Relaxed structures from a DFT study of the reaction Mg(C5H5)2(g) + NH2* → NH(MgC5H5)* + C5H6(g) (exchange with a surface group; the two bonds swap partners) at a surface Ga atom on otherwise H-covered GaN(0001)

They can include metastable forms and reference structures, such as a clean host or a free molecule. Learned potentials proposed many of the starting structures, and made any amorphous part.

A slab (B3C10F9Ga48H29MgN49), relaxed in r2SCAN+rVV10 with the first 45 atoms held:
149
Lattice="11.0051 0 0 -5.5026 9.5307 0 0 0 30" pbc="T T F"
F 3.091 1.156 6
F 8.459 2.099 6
F -0.544 3.099 6
F -2.412 4.332 6
F 2.956 5.276 6
F 4.958 6.276 6
F 3.091 7.509 6
F -2.546 8.453 6
F -0.544 9.453 6
B 3.668 0 6.457
B -1.834 3.177 6.457
B 3.668 6.354 6.457
H 9.171 0 6.987
H 0.917 1.588 6.987
H 6.42 1.588 6.987
H 3.668 3.177 6.987
H 0.917 4.765 6.987
H 6.42 4.765 6.987
H -1.834 6.354 6.987
H -4.585 7.942 6.987
H 0.917 7.942 6.987
N 3.668 0 7.997
N 9.171 0 7.997
N 0.917 1.588 7.997
N 6.42 1.588 7.997
N -1.834 3.177 7.997
N 3.668 3.177 7.997
N 0.917 4.765 7.997
N 6.42 4.765 7.997
N -1.834 6.354 7.997
N 3.668 6.354 7.997
N -4.585 7.942 7.997
N 0.917 7.942 7.997
Ga 1.834 0 8.635
Ga 7.337 0 8.635
Ga -0.917 1.588 8.635
Ga 4.586 1.588 8.635
Ga 1.834 3.177 8.635
Ga 7.337 3.177 8.635
Ga -0.917 4.765 8.635
Ga 4.585 4.765 8.635
Ga -3.668 6.354 8.635
Ga 1.834 6.354 8.635
Ga -0.917 7.942 8.635
Ga 4.585 7.942 8.635
N 1.829 0.007 10.58
N 7.338 0.004 10.569
N -0.914 1.588 10.576
N 4.592 1.59 10.581
N 1.828 3.174 10.569
N 7.336 3.176 10.577
N -0.917 4.766 10.576
N 4.59 4.759 10.581
N -3.663 6.352 10.565
N 1.824 6.35 10.578
N -0.918 7.936 10.579
N 4.589 7.952 10.579
Ga 9.175 0.012 11.232
Ga 0.906 1.59 11.243
Ga 6.426 1.596 11.235
Ga -1.832 3.176 11.235
Ga 3.662 3.171 11.215
Ga 0.907 4.76 11.232
Ga 6.429 4.762 11.225
Ga -1.829 6.345 11.236
Ga 3.666 6.357 11.206
Ga -4.578 7.942 11.216
Ga 0.916 7.946 11.216
Ga -1.835 9.529 11.219
N -4.569 7.941 13.148
N 0.916 7.951 13.15
N 9.173 0.017 13.168
N 0.898 1.594 13.186
N 6.432 1.599 13.179
N -1.833 3.174 13.183
N 3.655 3.166 13.153
N 0.904 4.753 13.17
N 6.435 4.767 13.161
N -1.828 6.338 13.173
N 3.663 6.36 13.164
N -1.835 9.529 13.184
Ga 4.599 4.744 13.745
Ga 1.808 0.006 13.806
Ga 4.6 1.602 13.786
Ga 1.824 3.176 13.843
Ga -3.659 6.357 13.836
Ga 1.797 6.35 13.775
Ga -0.907 7.915 13.799
Ga 4.61 7.972 13.767
Ga 1.84 9.527 13.827
Ga 10.073 1.599 13.889
Ga 7.352 3.191 13.856
Ga -0.923 4.75 13.874
N 4.573 4.749 15.693
N -3.656 6.362 15.749
N 1.809 6.36 15.733
N 4.623 7.948 15.713
N 1.835 9.523 15.743
N 1.817 0.003 15.768
N 4.594 1.601 15.769
N 10.067 1.582 15.837
N 1.838 3.175 15.769
N 7.329 3.205 15.802
N -0.913 4.749 15.807
N -0.9 7.926 15.755
Ga 3.664 6.367 15.978
Ga -1.835 9.517 16.094
Ga 6.458 1.582 16.393
Ga 3.656 3.193 16.4
Ga 6.403 4.81 16.448
Ga 0.908 1.602 16.501
Ga 0.921 4.761 16.492
Ga -1.838 6.338 16.493
Ga -4.569 7.917 16.5
Ga 0.932 7.958 16.494
Ga 3.657 9.495 16.494
Ga 9.153 3.18 16.563
H 6.487 1.533 17.98
H 1.04 4.799 18.048
H 6.11 4.958 17.964
H -1.823 6.415 18.044
H 0.938 7.89 18.038
H 3.603 9.201 18.01
H 1.008 1.631 18.054
H -4.592 7.963 18.053
N 3.907 3.274 18.334
H 4.179 4.233 18.547
C -1.785 3.298 18.659
H -0.865 3.896 18.671
H -1.586 8.579 18.711
H 3.001 3.137 18.781
H 10.072 1.261 19.147
H 7.823 4.993 19.167
Mg 5.195 1.936 19.305
C 9.303 1.992 19.329
C 8.083 3.958 19.306
C -1.381 9.314 19.482
H 2.185 0.858 19.702
C 3.191 0.684 20.055
H 0.697 8.768 20.091
C 8.272 1.863 20.207
C 7.497 3.087 20.19
C -0.188 9.363 20.257
H 8.071 0.999 20.823
H 6.718 3.355 20.9
C 3.806 1.311 21.156
C 5.117 0.775 21.291
H 3.349 2.043 21.807
H 5.824 1.019 22.071

A slab (B3C10F9Ga48H29MgN49), relaxed in r2SCAN+rVV10 with the first 45 atoms held:
149
Lattice="11.0051 0 0 -5.5026 9.5307 0 0 0 30" pbc="T T F"
F 3.091 1.156 6
F 8.459 2.099 6
F -0.544 3.099 6
F -2.412 4.332 6
F 2.956 5.276 6
F 4.958 6.276 6
F 3.091 7.509 6
F -2.546 8.453 6
F -0.544 9.453 6
B 3.668 0 6.457
B -1.834 3.177 6.457
B 3.668 6.354 6.457
H 9.171 0 6.987
H 0.917 1.588 6.987
H 6.42 1.588 6.987
H 3.668 3.177 6.987
H 0.917 4.765 6.987
H 6.42 4.765 6.987
H -1.834 6.354 6.987
H -4.585 7.942 6.987
H 0.917 7.942 6.987
N 3.668 0 7.997
N 9.171 0 7.997
N 0.917 1.588 7.997
N 6.42 1.588 7.997
N -1.834 3.177 7.997
N 3.668 3.177 7.997
N 0.917 4.765 7.997
N 6.42 4.765 7.997
N -1.834 6.354 7.997
N 3.668 6.354 7.997
N -4.585 7.942 7.997
N 0.917 7.942 7.997
Ga 1.834 0 8.635
Ga 7.337 0 8.635
Ga -0.917 1.588 8.635
Ga 4.586 1.588 8.635
Ga 1.834 3.177 8.635
Ga 7.337 3.177 8.635
Ga -0.917 4.765 8.635
Ga 4.585 4.765 8.635
Ga -3.668 6.354 8.635
Ga 1.834 6.354 8.635
Ga -0.917 7.942 8.635
Ga 4.585 7.942 8.635
N 1.833 0 10.576
N 7.333 0.001 10.566
N -0.91 1.584 10.58
N 4.586 1.589 10.577
N 1.838 3.171 10.569
N 7.329 3.173 10.581
N -0.917 4.772 10.578
N 4.586 4.758 10.579
N -3.668 6.358 10.567
N 1.829 6.358 10.58
N -0.917 7.943 10.575
N 4.592 7.947 10.582
Ga 3.666 0 11.236
Ga 9.166 0.001 11.219
Ga 0.923 1.58 11.234
Ga 6.411 1.584 11.235
Ga -1.834 3.175 11.213
Ga 3.674 3.167 11.233
Ga 0.92 4.762 11.211
Ga 6.421 4.77 11.217
Ga -1.833 6.364 11.229
Ga 3.67 6.354 11.215
Ga -4.578 7.95 11.236
Ga 0.908 7.948 11.231
N 0.923 4.756 13.144
N 3.663 -0.001 13.185
N 9.159 0.003 13.155
N 0.929 1.578 13.175
N 6.407 1.578 13.174
N 3.675 3.16 13.174
N 9.171 3.173 13.176
N 6.422 4.776 13.152
N -1.835 6.37 13.163
N 3.672 6.353 13.18
N -4.571 7.953 13.174
N 0.904 7.955 13.166
Ga -0.9 1.562 13.788
Ga 1.839 3.173 13.821
Ga 7.304 3.177 13.779
Ga 4.601 4.738 13.79
Ga -0.905 4.795 13.769
Ga -3.664 6.358 13.839
Ga 1.801 6.36 13.771
Ga 4.604 7.973 13.783
Ga 1.847 -0.001 13.882
Ga 7.332 -0.001 13.851
Ga 4.581 1.567 13.87
Ga -0.924 7.952 13.866
N 1.845 3.177 15.738
N 7.316 3.195 15.731
N -0.898 4.778 15.722
N 1.811 6.35 15.722
N -3.665 6.353 15.75
N 4.585 7.969 15.737
N 1.825 0.005 15.834
N 7.336 0.001 15.769
N 4.589 1.577 15.817
N 10.093 1.57 15.759
N 4.597 4.751 15.768
N -0.922 7.943 15.795
Ga -1.838 3.184 16.008
Ga 3.661 6.364 16.002
Ga 3.657 3.161 16.429
Ga 0.928 4.751 16.447
Ga 0.924 1.616 16.46
Ga 6.441 1.587 16.488
Ga 6.446 4.793 16.499
Ga -1.842 6.349 16.476
Ga 0.914 7.948 16.488
Ga 6.417 7.915 16.49
Ga -1.834 9.524 16.545
Ga 3.639 9.526 16.507
H 6.556 1.726 18.03
H 0.86 1.822 18.043
H 0.933 4.737 17.988
H -1.833 6.213 18.029
H 1.012 7.834 18.034
H 6.284 7.78 18.03
H 9.217 -0.001 18.059
H 6.411 4.743 18.052
N 3.647 3.171 18.374
H -1.826 8.16 18.483
C -1.854 9.258 18.603
H 4.396 2.536 18.667
H 3.982 4.082 18.684
H 5.818 0.026 19.19
H -4.045 9.28 19.183
C 2.464 0.052 19.423
C 4.781 0.16 19.447
Mg 2.045 2.761 19.658
H 1.584 5.819 19.885
H -0.573 4.227 19.969
C 0.34 4.086 20.53
C 1.478 4.932 20.492
C 2.874 0.597 20.609
C 4.317 0.693 20.608
H 4.916 1.082 21.42
C 2.428 4.429 21.409
H 2.234 0.795 21.455
C 0.59 3.061 21.48
H 3.396 4.859 21.622
H -0.103 2.283 21.77
C 1.88 3.281 22.023
H 2.362 2.684 22.784

A slab (B3C5F9Ga48H23MgN49), relaxed in r2SCAN+rVV10 with the first 45 atoms held:
138
Lattice="11.0051 0 0 -5.5026 9.5307 0 0 0 30" pbc="T T F"
F 3.091 1.156 6
F 8.459 2.099 6
F -0.544 3.099 6
F -2.412 4.332 6
F 2.956 5.276 6
F 4.958 6.276 6
F 3.091 7.509 6
F -2.546 8.453 6
F -0.544 9.453 6
B 3.668 0 6.457
B -1.834 3.177 6.457
B 3.668 6.354 6.457
H 9.171 0 6.987
H 0.917 1.588 6.987
H 6.42 1.588 6.987
H 3.668 3.177 6.987
H 0.917 4.765 6.987
H 6.42 4.765 6.987
H -1.834 6.354 6.987
H -4.585 7.942 6.987
H 0.917 7.942 6.987
N 3.668 0 7.997
N 9.171 0 7.997
N 0.917 1.588 7.997
N 6.42 1.588 7.997
N -1.834 3.177 7.997
N 3.668 3.177 7.997
N 0.917 4.765 7.997
N 6.42 4.765 7.997
N -1.834 6.354 7.997
N 3.668 6.354 7.997
N -4.585 7.942 7.997
N 0.917 7.942 7.997
Ga 1.834 0 8.635
Ga 7.337 0 8.635
Ga -0.917 1.588 8.635
Ga 4.586 1.588 8.635
Ga 1.834 3.177 8.635
Ga 7.337 3.177 8.635
Ga -0.917 4.765 8.635
Ga 4.585 4.765 8.635
Ga -3.668 6.354 8.635
Ga 1.834 6.354 8.635
Ga -0.917 7.942 8.635
Ga 4.585 7.942 8.635
N 4.59 1.593 10.574
N 10.087 1.585 10.582
N 1.83 3.178 10.564
N 7.335 3.19 10.575
N -0.915 4.78 10.585
N 4.588 4.766 10.579
N -3.665 6.354 10.575
N 1.832 6.357 10.589
N -0.914 7.933 10.572
N 4.59 7.937 10.585
N -3.679 9.528 10.572
N 1.836 9.517 10.56
Ga 0.919 1.585 11.223
Ga 6.437 1.587 11.194
Ga -1.832 3.187 11.218
Ga 3.666 3.182 11.213
Ga 0.917 4.768 11.228
Ga 6.415 4.773 11.236
Ga 3.669 6.35 11.241
Ga -4.583 7.941 11.238
Ga 0.905 7.941 11.243
Ga -1.838 9.52 11.203
Ga 3.668 9.522 11.219
Ga -1.834 6.365 11.251
N 6.465 1.579 13.109
N 3.657 3.176 13.144
N -1.843 9.522 13.138
N 0.92 1.587 13.159
N -1.829 3.195 13.184
N 0.921 4.764 13.168
N 6.404 4.775 13.184
N 3.669 6.34 13.223
N -1.838 6.379 13.199
N -4.576 7.938 13.176
N 0.891 7.948 13.186
N 3.667 9.513 13.154
Ga 4.621 1.576 13.701
Ga 1.841 0 13.825
Ga 10.09 1.563 13.766
Ga 1.832 3.173 13.825
Ga 7.31 3.177 13.783
Ga 4.584 4.713 13.845
Ga -0.9 4.81 13.812
Ga 1.796 6.364 13.819
Ga 4.608 7.957 13.818
Ga 1.838 9.523 13.835
Ga 7.334 6.356 13.875
Ga -0.937 7.977 13.898
N 4.706 1.592 15.564
N 10.058 1.568 15.721
N 7.329 3.199 15.742
N 1.853 9.513 15.746
N 1.82 0.017 15.76
N 1.824 3.158 15.756
N -0.891 4.81 15.785
N 7.324 6.348 15.795
N 1.796 6.359 15.783
N 4.601 7.937 15.785
N 4.549 4.675 15.874
N -0.96 8.021 15.863
Ga -1.829 3.202 16.018
Ga 3.654 6.331 16.071
Ga 3.659 0.187 16.405
Ga 0.876 1.585 16.391
Ga 6.451 1.571 16.419
Ga 3.646 2.958 16.413
Ga 0.942 4.745 16.515
Ga 6.434 4.77 16.542
Ga -1.859 6.399 16.549
Ga -4.555 7.945 16.512
Ga 0.899 7.986 16.533
Ga 3.638 9.518 16.506
N 3.449 1.575 17.894
H 0.61 1.616 17.967
H 6.404 1.608 17.978
H 9.205 0.032 18.055
H 1 4.682 18.073
H 6.432 4.712 18.095
H -1.841 6.322 18.1
H -4.546 8.032 18.072
H 0.968 7.959 18.085
H 4.351 1.577 18.378
Mg 2.001 1.566 19.292
H -0.582 1.262 20.818
C 0.466 1.442 21.01
H 0.608 3.668 20.975
C 1.095 2.71 21.086
C 1.454 0.448 21.232
H -4.216 8.912 21.256
C 2.472 2.501 21.363
C 2.693 1.105 21.455
H 3.217 3.272 21.498
H 3.636 0.624 21.67
